Relaxed structures from a DFT study of these cases:
- trimethylindium adsorbed on amorphous Al2O3 with 7.2 OH per nm²
- the reaction InMe3 → InC2H6* + CH3* (InMe3 = trimethylindium) on amorphous Al2O3 with 7.2 OH per nm²
- the reaction InMe3 → InMe2* + Me* (InMe3 = trimethylindium) on amorphous Al2O3 with 7.2 OH per nm²
- the reaction O-H* + InMe3 → O-InMe2* + CH4 (InMe3 = trimethylindium) on amorphous Al2O3 with 7.2 OH per nm²

They can include metastable forms and reference structures, such as a clean host or a free molecule. Learned potentials proposed many of the starting structures, and made any amorphous part.

A slab (Al36C3H23InO61), relaxed in r2SCAN+rVV10 with the first 52 atoms held:
124
Lattice="10.3634 0 0 -0.0736 10.699 0 0 0 32.5" pbc="T T F"
H 0.559 4.656 6
H 9.607 0.713 6.198
H 5.632 10.403 6.731
O 0.467 5.129 6.828
O 9.748 10.666 6.761
H 9.216 6.821 7.071
O 5.081 10.394 7.52
H 5.85 3.325 7.611
H 1.074 0.032 7.696
O 8.667 6.339 7.703
O 9.895 2.857 7.856
O 7.309 9.059 7.923
O 7.394 1.112 8.008
O 5.21 2.731 8.013
O 2.407 3.369 8.13
Al 9.449 4.684 8.081
Al 1.776 5.05 8.104
O 2.843 6.349 8.106
Al 8.641 10.293 8.097
O 1.708 0.529 8.281
Al 1.059 2.227 8.485
Al 5.694 1.061 8.626
O 7.882 4.029 8.639
O 9.609 8.793 8.656
Al 8.473 2.212 8.85
Al 5.698 9.097 8.78
Al 8.071 7.672 8.858
O 3.776 9.044 9.201
Al 3.864 3.176 9.336
O 0.419 4.942 9.326
O 9.387 0.712 9.424
Al 3.141 7.388 9.432
O 4.031 1.361 9.509
O 6.329 7.542 9.528
Al 2.936 10.63 9.5
O 5.972 10.427 9.972
Al 6.879 4.149 10.114
O 0.801 2.328 10.245
O 5.134 4.168 10.174
Al 10.305 8.272 10.16
O 1.593 7.613 10.329
O 9.011 7.104 10.36
O 7.605 2.534 10.503
O 2.728 4.054 10.619
Al 0.226 0.58 10.739
O 4.096 6.629 10.674
Al 0.954 4.024 10.782
O 1.936 10.629 10.955
O 7.274 5.504 11.122
Al 5.875 6.843 11.183
O 9.971 9.604 11.252
Al 4.009 4.947 11.604
Al 5.885 10.118 11.637
Al 8.894 5.931 11.705
O 10.066 4.554 11.958
Al 8.008 1.815 12.089
Al 1.99 7.279 12.078
O 9.727 1.308 12.214
O 6.368 8.449 12.19
O 4.386 10.55 12.479
O 6.88 0.55 12.577
O 2.471 5.651 12.562
O 5.235 5.969 12.617
O 0.279 7.432 12.672
Al 2.556 10.399 12.697
O 4.478 3.604 12.816
Al 10.103 9.138 12.901
O 2.752 8.527 13.062
O 7.608 3.112 13.183
O 2.291 1.453 13.301
O 8.622 5.933 13.511
O 0.893 10.238 13.526
Al 0.382 1.222 13.725
Al 3.503 2.547 13.82
Al 6.008 3.35 13.798
Al 9.694 4.355 13.829
Al 7.068 8.515 13.868
Al 5.353 0.235 14.026
O 8.817 8.622 13.954
Al 2.251 5.407 14.293
Al 5.135 6.154 14.32
O 0.183 2.883 14.369
O 5.072 1.914 14.489
Al 9.951 7.054 14.465
O 0.552 5.524 14.558
O 2.578 3.73 14.81
O 6.492 7.153 14.795
O 6.607 9.991 14.779
H 1.637 3.352 14.884
O 6.031 4.727 14.928
O 3.494 6.555 14.876
Al 2.856 8.355 14.94
O 3.831 10.033 14.855
O 9.46 0.818 15.006
Al 7.642 5.646 15.098
O 0.988 8.055 15.176
O 8.629 4.167 15.357
Al 9.202 2.511 15.734
Al 8.027 10.627 15.692
H 3.739 10.288 15.791
O 8.85 6.764 15.942
H 0.841 8.379 16.074
H 2.355 1.028 16.205
O 7.622 1.583 16.298
H 8.554 7.615 16.342
O 3.047 8.605 16.681
O 8.366 9.35 16.809
H 6.916 1.877 16.874
H 3.441 2.207 16.987
C 2.829 1.319 17.15
O 10.102 2.696 17.25
H 2.987 7.87 17.289
H 3.457 0.491 17.491
H 10.116 3.613 17.539
H 8.85 9.531 17.62
H 0.262 9.739 18.405
In 1.23 1.638 18.616
H 9.381 0.065 19.074
C 0.014 10.54 19.107
H 1.686 4.223 19.456
C 1.38 3.32 19.988
H 0.238 10.178 20.111
H 0.426 3.515 20.479
H 2.122 3.132 20.766

A slab (Al36C3H23InO61), relaxed in r2SCAN+rVV10 with the first 52 atoms held:
124
Lattice="10.3634 0 0 -0.0736 10.699 0 0 0 32.5" pbc="T T F"
H 0.559 4.656 6
H 9.607 0.713 6.198
H 5.632 10.403 6.731
O 0.467 5.129 6.828
O 9.748 10.666 6.761
H 9.216 6.821 7.071
O 5.081 10.394 7.52
H 5.85 3.325 7.611
H 1.074 0.032 7.696
O 8.667 6.339 7.703
O 9.895 2.857 7.856
O 7.309 9.059 7.923
O 7.394 1.112 8.008
O 5.21 2.731 8.013
O 2.407 3.369 8.13
Al 9.449 4.684 8.081
Al 1.776 5.05 8.104
O 2.843 6.349 8.106
Al 8.641 10.293 8.097
O 1.708 0.529 8.281
Al 1.059 2.227 8.485
Al 5.694 1.061 8.626
O 7.882 4.029 8.639
O 9.609 8.793 8.656
Al 8.473 2.212 8.85
Al 5.698 9.097 8.78
Al 8.071 7.672 8.858
O 3.776 9.044 9.201
Al 3.864 3.176 9.336
O 0.419 4.942 9.326
O 9.387 0.712 9.424
Al 3.141 7.388 9.432
O 4.031 1.361 9.509
O 6.329 7.542 9.528
Al 2.936 10.63 9.5
O 5.972 10.427 9.972
Al 6.879 4.149 10.114
O 0.801 2.328 10.245
O 5.134 4.168 10.174
Al 10.305 8.272 10.16
O 1.593 7.613 10.329
O 9.011 7.104 10.36
O 7.605 2.534 10.503
O 2.728 4.054 10.619
Al 0.226 0.58 10.739
O 4.096 6.629 10.674
Al 0.954 4.024 10.782
O 1.936 10.629 10.955
O 7.274 5.504 11.122
Al 5.875 6.843 11.183
O 9.971 9.604 11.252
Al 4.009 4.947 11.604
Al 5.889 10.117 11.641
Al 8.888 5.931 11.701
O 10.059 4.555 11.954
Al 8.011 1.818 12.089
Al 1.995 7.272 12.086
O 9.738 1.321 12.214
O 6.375 8.445 12.19
O 4.385 10.522 12.501
O 6.885 0.553 12.574
O 2.475 5.649 12.563
O 5.236 5.97 12.616
O 0.287 7.441 12.686
Al 2.547 10.401 12.695
O 4.511 3.573 12.769
Al 10.09 9.134 12.896
O 2.747 8.533 13.074
O 7.625 3.121 13.18
O 2.304 1.429 13.319
O 8.622 5.938 13.511
O 0.874 10.229 13.542
Al 0.384 1.209 13.721
Al 3.486 2.591 13.826
Al 6.009 3.331 13.783
Al 9.686 4.378 13.817
Al 7.065 8.505 13.872
Al 5.331 0.235 14.035
O 8.816 8.626 13.96
O 0.304 2.924 14.318
Al 2.272 5.345 14.305
Al 5.138 6.13 14.319
O 5.06 1.909 14.486
O 0.559 5.532 14.547
Al 9.976 7.062 14.476
H 1.237 3.245 14.659
O 2.629 3.737 14.803
O 6.489 7.143 14.801
O 6.587 9.984 14.775
O 9.392 0.927 14.948
O 6.054 4.713 14.917
O 3.499 6.554 14.862
Al 2.876 8.327 14.93
O 3.811 10.013 14.924
Al 7.65 5.64 15.094
O 1.021 8.071 15.228
O 8.659 4.15 15.34
Al 8.005 10.664 15.657
Al 9.124 2.518 15.879
O 8.858 6.764 15.941
H 3.838 10.28 15.86
H 0.808 8.435 16.098
O 7.556 1.579 16.326
H 8.555 7.612 16.336
O 3.208 8.368 16.726
O 8.395 9.406 16.779
H 6.846 1.758 16.949
H 4.265 1.332 17.017
H 3.263 7.488 17.106
H 0.705 10.44 17.098
O 10.126 2.5 17.268
H 5.452 0.031 17.365
H 9.055 9.613 17.45
H 0.157 3.307 17.594
C 4.594 0.593 17.75
C 0.883 10.071 18.113
H 0.446 9.075 18.247
In 3.024 9.83 18.467
H 4.928 1.135 18.638
H 0.468 0.068 18.795
H 4.782 8.291 19.922
H 3.163 7.581 20.051
C 3.723 8.518 20.051
H 3.594 8.979 21.031

A slab (Al36C3H23InO61), relaxed in r2SCAN+rVV10 with the first 52 atoms held:
124
Lattice="10.3634 0 0 -0.0736 10.699 0 0 0 32.5" pbc="T T F"
H 0.559 4.656 6
H 9.607 0.713 6.198
H 5.632 10.403 6.731
O 0.467 5.129 6.828
O 9.748 10.666 6.761
H 9.216 6.821 7.071
O 5.081 10.394 7.52
H 5.85 3.325 7.611
H 1.074 0.032 7.696
O 8.667 6.339 7.703
O 9.895 2.857 7.856
O 7.309 9.059 7.923
O 7.394 1.112 8.008
O 5.21 2.731 8.013
O 2.407 3.369 8.13
Al 9.449 4.684 8.081
Al 1.776 5.05 8.104
O 2.843 6.349 8.106
Al 8.641 10.293 8.097
O 1.708 0.529 8.281
Al 1.059 2.227 8.485
Al 5.694 1.061 8.626
O 7.882 4.029 8.639
O 9.609 8.793 8.656
Al 8.473 2.212 8.85
Al 5.698 9.097 8.78
Al 8.071 7.672 8.858
O 3.776 9.044 9.201
Al 3.864 3.176 9.336
O 0.419 4.942 9.326
O 9.387 0.712 9.424
Al 3.141 7.388 9.432
O 4.031 1.361 9.509
O 6.329 7.542 9.528
Al 2.936 10.63 9.5
O 5.972 10.427 9.972
Al 6.879 4.149 10.114
O 0.801 2.328 10.245
O 5.134 4.168 10.174
Al 10.305 8.272 10.16
O 1.593 7.613 10.329
O 9.011 7.104 10.36
O 7.605 2.534 10.503
O 2.728 4.054 10.619
Al 0.226 0.58 10.739
O 4.096 6.629 10.674
Al 0.954 4.024 10.782
O 1.936 10.629 10.955
O 7.274 5.504 11.122
Al 5.875 6.843 11.183
O 9.971 9.604 11.252
Al 4.009 4.947 11.604
Al 5.923 10.138 11.65
Al 8.894 5.939 11.7
O 10.019 4.519 11.932
Al 8.06 1.841 12.087
Al 1.986 7.256 12.074
O 9.764 1.319 12.213
O 6.393 8.446 12.189
O 4.408 10.533 12.496
O 6.903 0.614 12.566
O 2.452 5.633 12.561
O 5.229 5.966 12.614
O 4.552 3.536 12.742
O 0.268 7.427 12.656
Al 2.57 10.376 12.677
Al 10.096 9.114 12.905
O 2.754 8.518 13.038
O 2.311 1.423 13.32
O 7.783 3.127 13.302
O 8.61 5.978 13.48
O 0.905 10.204 13.514
Al 0.439 1.186 13.688
Al 3.507 2.587 13.814
Al 6.05 3.324 13.768
Al 9.467 4.372 13.799
Al 7.056 8.415 13.877
O 8.811 8.664 14.019
Al 5.326 0.209 14.057
O 0.174 2.902 14.338
Al 2.216 5.336 14.305
Al 5.137 6.1 14.321
Al 9.907 6.982 14.417
O 5.095 1.901 14.499
O 0.482 5.446 14.533
H 1.108 3.266 14.626
O 2.566 3.704 14.749
O 6.608 9.947 14.738
O 3.478 6.538 14.846
O 9.494 0.813 14.943
O 5.997 4.65 14.9
O 6.451 7.128 14.869
Al 2.84 8.295 14.899
O 3.854 9.994 14.889
O 0.977 7.995 15.131
O 8.657 4.18 15.585
Al 8.099 10.507 15.556
Al 9.137 2.422 15.744
Al 7.367 5.616 15.751
H 3.829 10.015 15.866
O 8.953 6.724 16.028
H 0.842 8.278 16.045
O 7.637 1.455 16.271
H 8.722 7.592 16.442
H 6.8 1.769 16.615
O 2.977 8.604 16.665
O 8.544 9.343 16.777
H 2.336 4.663 17.026
H 1.929 6.395 17.008
O 10.134 2.654 17.18
H 3.312 7.912 17.236
H 5.437 6.05 17.295
H 0.557 2.148 17.385
In 10.01 4.931 17.459
C 1.736 5.444 17.495
C 6.474 5.754 17.506
H 8.409 9.549 17.702
H 6.403 4.824 18.075
H 6.874 6.512 18.186
H 2.026 5.528 18.544
H 8.119 4.007 19.226
C 8.894 4.766 19.298
H 8.448 5.699 19.63
H 9.637 4.443 20.032

A slab (Al36C3H23InO61), relaxed in r2SCAN+rVV10 with the first 52 atoms held:
124
Lattice="10.3634 0 0 -0.0736 10.699 0 0 0 32.5" pbc="T T F"
H 0.559 4.656 6
H 9.607 0.713 6.198
H 5.632 10.403 6.731
O 0.467 5.129 6.828
O 9.748 10.666 6.761
H 9.216 6.821 7.071
O 5.081 10.394 7.52
H 5.85 3.325 7.611
H 1.074 0.032 7.696
O 8.667 6.339 7.703
O 9.895 2.857 7.856
O 7.309 9.059 7.923
O 7.394 1.112 8.008
O 5.21 2.731 8.013
O 2.407 3.369 8.13
Al 9.449 4.684 8.081
Al 1.776 5.05 8.104
O 2.843 6.349 8.106
Al 8.641 10.293 8.097
O 1.708 0.529 8.281
Al 1.059 2.227 8.485
Al 5.694 1.061 8.626
O 7.882 4.029 8.639
O 9.609 8.793 8.656
Al 8.473 2.212 8.85
Al 5.698 9.097 8.78
Al 8.071 7.672 8.858
O 3.776 9.044 9.201
Al 3.864 3.176 9.336
O 0.419 4.942 9.326
O 9.387 0.712 9.424
Al 3.141 7.388 9.432
O 4.031 1.361 9.509
O 6.329 7.542 9.528
Al 2.936 10.63 9.5
O 5.972 10.427 9.972
Al 6.879 4.149 10.114
O 0.801 2.328 10.245
O 5.134 4.168 10.174
Al 10.305 8.272 10.16
O 1.593 7.613 10.329
O 9.011 7.104 10.36
O 7.605 2.534 10.503
O 2.728 4.054 10.619
Al 0.226 0.58 10.739
O 4.096 6.629 10.674
Al 0.954 4.024 10.782
O 1.936 10.629 10.955
O 7.274 5.504 11.122
Al 5.875 6.843 11.183
O 9.971 9.604 11.252
Al 4.009 4.947 11.604
Al 5.884 10.121 11.64
Al 8.894 5.926 11.705
O 10.065 4.543 11.961
Al 8.01 1.81 12.087
Al 1.991 7.279 12.081
O 9.734 1.321 12.208
O 6.361 8.447 12.188
O 4.383 10.548 12.49
O 6.889 0.543 12.578
O 2.474 5.654 12.567
O 5.24 5.963 12.615
O 0.277 7.436 12.671
Al 2.546 10.399 12.698
O 4.489 3.592 12.795
Al 10.095 9.139 12.903
O 2.747 8.534 13.065
O 7.614 3.113 13.177
O 2.287 1.453 13.293
O 8.62 5.927 13.51
O 0.885 10.239 13.533
Al 0.372 1.221 13.726
Al 3.505 2.547 13.797
Al 6.011 3.35 13.782
Al 9.695 4.341 13.833
Al 7.062 8.508 13.864
Al 5.328 0.226 14.04
O 8.809 8.62 13.953
Al 2.252 5.415 14.307
Al 5.138 6.151 14.318
O 0.197 2.874 14.421
O 5.075 1.915 14.485
O 0.546 5.514 14.538
Al 9.951 7.045 14.455
O 2.589 3.73 14.782
O 6.496 7.146 14.796
O 6.583 9.977 14.785
O 9.396 0.824 14.946
H 1.646 3.352 14.864
O 6.03 4.719 14.923
O 3.504 6.564 14.862
Al 2.853 8.355 14.945
O 3.802 10.052 14.881
Al 7.644 5.637 15.096
O 0.99 8.035 15.174
O 8.622 4.154 15.352
Al 9.19 2.504 15.738
Al 8 10.636 15.673
H 3.699 10.304 15.817
O 8.855 6.756 15.938
H 0.887 8.246 16.111
H 2.292 1.218 16.251
O 7.6 1.579 16.325
H 8.559 7.6 16.341
H 6.794 1.902 16.729
O 3.039 8.565 16.689
H 3.836 1.909 16.796
O 8.38 9.391 16.82
C 2.878 1.505 17.131
H 1.147 5.421 17.081
O 10.058 2.513 17.283
H 2.919 5.299 17.252
H 2.963 7.792 17.251
H 8.906 9.587 17.596
H 3.047 0.603 17.723
C 1.961 5.117 17.746
H 9.523 2.297 18.05
In 1.718 3 18.243
H 1.912 5.732 18.647
C 0.991 2.457 20.225
H 0.723 1.399 20.269
H 0.114 3.05 20.495
H 1.75 2.636 20.988

A slab (Al36C3H23InO61), relaxed in r2SCAN+rVV10 with the first 52 atoms held:
124
Lattice="10.3634 0 0 -0.0736 10.699 0 0 0 32.5" pbc="T T F"
H 0.559 4.656 6
H 9.607 0.713 6.198
H 5.632 10.403 6.731
O 0.467 5.129 6.828
O 9.748 10.666 6.761
H 9.216 6.821 7.071
O 5.081 10.394 7.52
H 5.85 3.325 7.611
H 1.074 0.032 7.696
O 8.667 6.339 7.703
O 9.895 2.857 7.856
O 7.309 9.059 7.923
O 7.394 1.112 8.008
O 5.21 2.731 8.013
O 2.407 3.369 8.13
Al 9.449 4.684 8.081
Al 1.776 5.05 8.104
O 2.843 6.349 8.106
Al 8.641 10.293 8.097
O 1.708 0.529 8.281
Al 1.059 2.227 8.485
Al 5.694 1.061 8.626
O 7.882 4.029 8.639
O 9.609 8.793 8.656
Al 8.473 2.212 8.85
Al 5.698 9.097 8.78
Al 8.071 7.672 8.858
O 3.776 9.044 9.201
Al 3.864 3.176 9.336
O 0.419 4.942 9.326
O 9.387 0.712 9.424
Al 3.141 7.388 9.432
O 4.031 1.361 9.509
O 6.329 7.542 9.528
Al 2.936 10.63 9.5
O 5.972 10.427 9.972
Al 6.879 4.149 10.114
O 0.801 2.328 10.245
O 5.134 4.168 10.174
Al 10.305 8.272 10.16
O 1.593 7.613 10.329
O 9.011 7.104 10.36
O 7.605 2.534 10.503
O 2.728 4.054 10.619
Al 0.226 0.58 10.739
O 4.096 6.629 10.674
Al 0.954 4.024 10.782
O 1.936 10.629 10.955
O 7.274 5.504 11.122
Al 5.875 6.843 11.183
O 9.971 9.604 11.252
Al 4.009 4.947 11.604
Al 5.923 10.138 11.65
Al 8.895 5.939 11.699
O 10.019 4.519 11.932
Al 8.06 1.841 12.087
Al 1.986 7.256 12.074
O 9.764 1.319 12.213
O 6.394 8.447 12.188
O 4.408 10.534 12.496
O 6.903 0.614 12.566
O 2.451 5.633 12.562
O 5.228 5.966 12.614
O 4.552 3.536 12.742
O 0.267 7.426 12.656
Al 2.571 10.376 12.678
Al 10.097 9.114 12.905
O 2.755 8.518 13.038
O 2.311 1.423 13.321
O 7.782 3.128 13.301
O 8.61 5.979 13.479
O 0.905 10.205 13.514
Al 0.439 1.187 13.687
Al 3.507 2.588 13.814
Al 6.05 3.325 13.768
Al 9.465 4.371 13.799
Al 7.055 8.416 13.877
O 8.811 8.665 14.019
Al 5.328 0.209 14.057
O 0.174 2.903 14.336
Al 2.215 5.336 14.306
Al 5.137 6.102 14.322
Al 9.905 6.981 14.417
O 5.096 1.902 14.499
O 0.481 5.445 14.534
H 1.109 3.267 14.623
O 6.61 9.948 14.739
O 2.567 3.704 14.75
O 3.478 6.539 14.846
O 9.495 0.813 14.943
O 5.995 4.651 14.901
O 6.451 7.129 14.869
Al 2.84 8.296 14.898
O 3.857 9.993 14.889
O 0.975 7.994 15.129
O 8.655 4.178 15.586
Al 8.103 10.505 15.557
Al 9.139 2.422 15.747
Al 7.364 5.616 15.755
H 3.83 10.013 15.865
O 8.952 6.723 16.027
H 0.84 8.284 16.041
O 7.642 1.451 16.275
H 8.723 7.591 16.443
H 6.806 1.763 16.625
O 2.972 8.611 16.663
O 8.55 9.339 16.775
H 2.343 4.687 17.003
H 1.923 6.416 16.999
O 10.144 2.651 17.179
H 3.293 7.922 17.244
H 0.591 2.168 17.348
H 5.435 6.072 17.293
In 10.018 4.936 17.454
C 1.741 5.46 17.482
C 6.468 5.764 17.507
H 8.438 9.552 17.702
H 6.384 4.836 18.079
H 6.875 6.518 18.186
H 2.04 5.538 18.529
H 8.12 3.99 19.191
C 8.891 4.752 19.284
H 8.437 5.678 19.626
H 9.628 4.419 20.019

A slab (Al36C3H23InO61), relaxed in r2SCAN+rVV10 with the first 52 atoms held:
124
Lattice="10.3634 0 0 -0.0736 10.699 0 0 0 32.5" pbc="T T F"
H 0.559 4.656 6
H 9.607 0.713 6.198
H 5.632 10.403 6.731
O 0.467 5.129 6.828
O 9.748 10.666 6.761
H 9.216 6.821 7.071
O 5.081 10.394 7.52
H 5.85 3.325 7.611
H 1.074 0.032 7.696
O 8.667 6.339 7.703
O 9.895 2.857 7.856
O 7.309 9.059 7.923
O 7.394 1.112 8.008
O 5.21 2.731 8.013
O 2.407 3.369 8.13
Al 9.449 4.684 8.081
Al 1.776 5.05 8.104
O 2.843 6.349 8.106
Al 8.641 10.293 8.097
O 1.708 0.529 8.281
Al 1.059 2.227 8.485
Al 5.694 1.061 8.626
O 7.882 4.029 8.639
O 9.609 8.793 8.656
Al 8.473 2.212 8.85
Al 5.698 9.097 8.78
Al 8.071 7.672 8.858
O 3.776 9.044 9.201
Al 3.864 3.176 9.336
O 0.419 4.942 9.326
O 9.387 0.712 9.424
Al 3.141 7.388 9.432
O 4.031 1.361 9.509
O 6.329 7.542 9.528
Al 2.936 10.63 9.5
O 5.972 10.427 9.972
Al 6.879 4.149 10.114
O 0.801 2.328 10.245
O 5.134 4.168 10.174
Al 10.305 8.272 10.16
O 1.593 7.613 10.329
O 9.011 7.104 10.36
O 7.605 2.534 10.503
O 2.728 4.054 10.619
Al 0.226 0.58 10.739
O 4.096 6.629 10.674
Al 0.954 4.024 10.782
O 1.936 10.629 10.955
O 7.274 5.504 11.122
Al 5.875 6.843 11.183
O 9.971 9.604 11.252
Al 4.009 4.947 11.604
Al 5.893 10.126 11.644
Al 8.891 5.933 11.7
O 10.044 4.539 11.944
Al 8.028 1.812 12.081
Al 1.991 7.263 12.081
O 9.752 1.326 12.216
O 6.369 8.446 12.188
O 4.39 10.536 12.498
O 6.902 0.557 12.569
O 2.473 5.639 12.574
O 5.23 5.971 12.614
O 0.267 7.417 12.664
Al 2.553 10.398 12.702
O 4.516 3.558 12.756
Al 10.093 9.119 12.897
O 2.732 8.531 13.06
O 7.67 3.129 13.176
O 2.303 1.442 13.341
O 8.604 5.919 13.511
O 0.874 10.222 13.545
Al 0.382 1.194 13.728
Al 3.509 2.586 13.836
Al 6.03 3.325 13.756
Al 9.628 4.335 13.795
Al 7.058 8.492 13.867
O 8.808 8.615 13.955
Al 5.317 0.223 14.056
O 0.301 2.911 14.323
Al 2.261 5.375 14.32
Al 5.131 6.133 14.319
O 5.083 1.912 14.488
O 0.536 5.476 14.51
Al 9.959 7.019 14.455
H 1.169 3.24 14.691
O 6.486 7.139 14.81
O 6.591 9.972 14.773
O 9.362 0.936 14.933
O 2.735 3.784 14.872
O 6.06 4.707 14.869
O 3.499 6.571 14.871
Al 2.848 8.333 14.936
O 3.818 10.022 14.888
Al 7.634 5.627 15.109
O 0.992 8.006 15.175
O 8.642 4.126 15.356
Al 8.011 10.636 15.647
H 3.742 10.185 15.847
Al 9.07 2.494 15.91
O 8.859 6.734 15.936
H 0.908 8.19 16.122
H 2.359 1.144 16.325
O 7.515 1.535 16.335
H 8.581 7.579 16.348
O 2.998 8.584 16.69
O 8.454 9.404 16.781
H 6.897 1.727 17.041
H 0.635 5.09 17.059
C 2.867 1.479 17.234
H 3.848 1 17.296
O 10.011 2.416 17.331
In 3.069 3.647 17.254
H 5.861 3.869 17.307
H 3.205 7.85 17.267
H 5.16 5.487 17.457
H 8.982 9.644 17.544
H 0.091 3.185 17.687
C 5.05 4.442 17.759
C 1.479 5.074 17.751
H 1.896 6.084 17.781
H 2.263 1.131 18.071
H 5.158 4.402 18.847
H 1.096 4.868 18.755

A slab (Al36C3H23InO61), relaxed in r2SCAN+rVV10 with the first 52 atoms held:
124
Lattice="10.3634 0 0 -0.0736 10.699 0 0 0 32.5" pbc="T T F"
H 0.559 4.656 6
H 9.607 0.713 6.198
H 5.632 10.403 6.731
O 0.467 5.129 6.828
O 9.748 10.666 6.761
H 9.216 6.821 7.071
O 5.081 10.394 7.52
H 5.85 3.325 7.611
H 1.074 0.032 7.696
O 8.667 6.339 7.703
O 9.895 2.857 7.856
O 7.309 9.059 7.923
O 7.394 1.112 8.008
O 5.21 2.731 8.013
O 2.407 3.369 8.13
Al 9.449 4.684 8.081
Al 1.776 5.05 8.104
O 2.843 6.349 8.106
Al 8.641 10.293 8.097
O 1.708 0.529 8.281
Al 1.059 2.227 8.485
Al 5.694 1.061 8.626
O 7.882 4.029 8.639
O 9.609 8.793 8.656
Al 8.473 2.212 8.85
Al 5.698 9.097 8.78
Al 8.071 7.672 8.858
O 3.776 9.044 9.201
Al 3.864 3.176 9.336
O 0.419 4.942 9.326
O 9.387 0.712 9.424
Al 3.141 7.388 9.432
O 4.031 1.361 9.509
O 6.329 7.542 9.528
Al 2.936 10.63 9.5
O 5.972 10.427 9.972
Al 6.879 4.149 10.114
O 0.801 2.328 10.245
O 5.134 4.168 10.174
Al 10.305 8.272 10.16
O 1.593 7.613 10.329
O 9.011 7.104 10.36
O 7.605 2.534 10.503
O 2.728 4.054 10.619
Al 0.226 0.58 10.739
O 4.096 6.629 10.674
Al 0.954 4.024 10.782
O 1.936 10.629 10.955
O 7.274 5.504 11.122
Al 5.875 6.843 11.183
O 9.971 9.604 11.252
Al 4.009 4.947 11.604
Al 5.901 10.133 11.645
Al 8.897 5.93 11.706
O 10.042 4.527 11.935
Al 8.037 1.838 12.097
Al 1.995 7.272 12.071
O 9.735 1.304 12.204
O 6.377 8.453 12.195
O 4.388 10.559 12.487
O 6.867 0.608 12.579
O 2.464 5.642 12.562
O 5.233 5.966 12.615
O 0.291 7.438 12.661
Al 2.555 10.393 12.68
O 4.526 3.569 12.771
Al 10.107 9.128 12.908
O 2.766 8.529 13.042
O 2.291 1.455 13.308
O 7.728 3.121 13.293
O 8.639 5.956 13.488
O 0.905 10.235 13.511
Al 0.388 1.22 13.706
Al 3.53 2.544 13.777
Al 6.044 3.352 13.786
Al 9.541 4.364 13.824
Al 7.07 8.44 13.878
Al 5.353 0.225 14.03
O 8.822 8.632 13.995
Al 2.223 5.402 14.294
Al 5.158 6.125 14.321
O 0.074 2.879 14.352
Al 9.908 6.996 14.416
O 5.088 1.912 14.497
O 0.516 5.469 14.553
H 1.639 3.338 14.847
O 2.572 3.705 14.769
O 6.606 9.958 14.753
O 5.981 4.67 14.928
O 3.493 6.543 14.851
O 6.471 7.144 14.86
Al 2.856 8.328 14.903
O 3.862 10.024 14.878
O 9.471 0.741 14.964
O 0.993 8.018 15.132
O 8.661 4.213 15.608
Al 8.054 10.543 15.625
Al 9.183 2.426 15.679
Al 7.394 5.636 15.749
H 3.861 10.063 15.852
O 8.965 6.754 16.024
H 0.841 8.328 16.034
O 7.64 1.514 16.276
H 8.731 7.624 16.427
H 6.824 1.878 16.622
O 3.045 8.613 16.656
O 8.455 9.369 16.851
H 1.753 6.436 16.957
O 10.219 2.609 17.115
H 2.283 4.743 17.122
H 3.202 7.873 17.243
H 5.519 6.222 17.323
In 9.944 4.847 17.485
C 1.626 5.516 17.52
C 6.52 5.812 17.517
H 7.895 9.297 17.626
H 10.122 2.042 17.881
H 6.356 4.876 18.056
H 6.995 6.499 18.225
H 1.904 5.699 18.56
H 8.023 3.783 19.137
C 8.819 4.507 19.3
H 8.388 5.408 19.73
H 9.54 4.089 20.008
